Relaxed point defects in TiN4O12 (P21/c)

Each is one defect in a periodic cell, named by the atoms that it adds and removes. Nearby atoms may have rearranged, and its site needn't be the most stable one. Unless it was free, the lattice is the bulk crystal's, which may come from another functional.

One O vacancy (N32O95Ti8), relaxed in r2SCAN+rVV10:
135
Lattice="-5.7392 0 8.2086 -20.9502 0 8.1301 -11.4785 -13.2315 16.4172" pbc="T T T"
O -1.414 -0.073 0.946
O -4.458 -1.099 2.749
O -6.218 -1.414 3.911
Ti -4.416 -2.246 4.493
O -11.387 -0.488 5.16
O -3.784 -0.437 5.238
N -11.987 -0.662 6.297
O -4.968 -1.74 6.434
O -7.73 -2.857 7.202
O -9.302 -1.38 7.592
N -8.607 -2.271 7.957
Ti -7.365 -4.339 8.6
N -12.639 -3.343 8.709
O -11.567 -2.842 8.795
O -16.328 -2.89 9.065
O -8.642 -2.796 9.129
O -14.78 -0.105 9.123
O -6.741 -6.165 9.354
O -13.61 -3.12 9.545
O -19.69 -0.254 10.14
O -9.923 -6.798 10.277
O -12.087 -0.253 10.262
O -15.506 -4.862 10.442
O -7.91 -4.835 10.539
O -17.807 -1.102 10.851
N -19.061 -0.87 10.937
N -11.451 -0.872 11.05
O -18.225 -3.729 11.187
O -10.595 -3.747 11.357
O -12.163 -5.207 11.824
O -23.433 -2.352 11.858
O -15.845 -2.389 11.851
N -19.093 -4.313 11.959
O -19.575 -1.4 12.007
N -11.459 -4.309 12.148
Ti -17.791 -2.27 12.581
N -23.047 -3.189 12.749
O -21.968 -3.679 12.795
O -14.394 -3.692 12.843
N -15.476 -3.211 12.763
O -12.616 -8.021 12.893
O -19.112 -3.778 13.125
O -17.592 -6.487 13.227
O -9.972 -6.457 13.284
O -11.463 -3.75 13.303
O -16.441 -3.464 13.596
O -23.992 -3.447 13.601
O -16.898 -8.361 14.118
N -17.555 -7.254 14.128
N -9.946 -7.227 14.182
O -14.862 -6.379 14.296
O -18.376 -1.772 14.517
N -25.314 -0.605 14.517
O -20.631 -5.485 14.98
O -11.231 -10.061 15.063
N -21.875 -5.767 15.059
N -14.286 -5.733 15.11
O -13.03 -5.476 15.076
O -18.17 -7.091 15.258
O -21.106 -2.832 15.374
O -13.263 -10.346 15.836
O -22.765 -1.455 15.776
N -12.196 -9.832 15.904
Ti -17.497 -8.872 16.042
O -18.729 -4.163 15.997
O -22.416 -5.245 16.121
O -14.864 -5.197 16.144
N -22.033 -2.322 16.128
O -25.167 -3.965 16.255
O -23.332 -8.004 16.622
N -26.311 -3.959 16.555
N -16.208 -10.927 16.65
O -15.727 -8.001 16.651
Ti -20.67 -4.334 16.722
O -19.446 -9.016 16.761
O -11.843 -8.996 16.809
O -15.522 -11.828 17.005
O -17.109 -10.369 17.403
O -19.961 -6.106 17.497
O -26.787 -3.306 17.573
O -25.119 -7.688 17.742
N -23.865 -7.451 17.673
N -16.267 -7.451 17.699
O -17.516 -7.706 17.773
O -19.784 -11.477 18.222
N -12.842 -12.543 18.267
O -23.25 -6.815 18.463
N -28.243 -5.967 18.637
N -20.572 -5.959 18.631
O -21.694 -9.75 19.129
O -14.084 -9.733 19.158
O -28.193 -6.726 19.544
O -20.52 -6.731 19.526
O -26.61 -9.453 19.564
O -19.01 -9.476 19.6
O -25.524 -5.212 19.82
O -23.731 -9.471 19.893
O -16.122 -9.451 19.917
N -22.66 -9.978 19.969
N -15.051 -9.957 19.997
Ti -20.363 -10.959 20.152
N -26.656 -8.893 20.715
O -18.593 -11.832 20.758
N -19.054 -8.914 20.75
O -22.307 -10.805 20.881
O -14.699 -10.779 20.914
O -25.958 -8 21.068
O -19.956 -9.462 21.509
O -27.558 -9.444 21.472
N -26.741 -12.372 21.76
N -19.129 -12.375 21.813
O -27.989 -12.107 21.837
O -20.38 -12.124 21.885
O -30.264 -8.348 22.292
O -26.139 -13.029 22.543
O -28.215 -6.415 22.476
O -18.519 -13.016 22.604
O -24.568 -10.078 23.224
O -31.495 -7.052 23.449
O -23.422 -13.132 23.619
O -21.889 -10.364 23.709
O -29.5 -10.347 23.671
O -26.603 -10.364 23.991
N -25.535 -9.851 24.063
Ti -30.848 -8.855 24.219
N -29.554 -10.91 24.819
O -28.865 -11.811 25.172
O -30.454 -10.355 25.575
N -26.2 -12.572 26.443
O -33.115 -11.448 26.392
O -34.409 -12.701 27.527
O -26.807 -12.728 27.577
Ti -33.705 -10.935 28.318
O -31.94 -11.826 28.917
O -36.772 -13.049 31.815
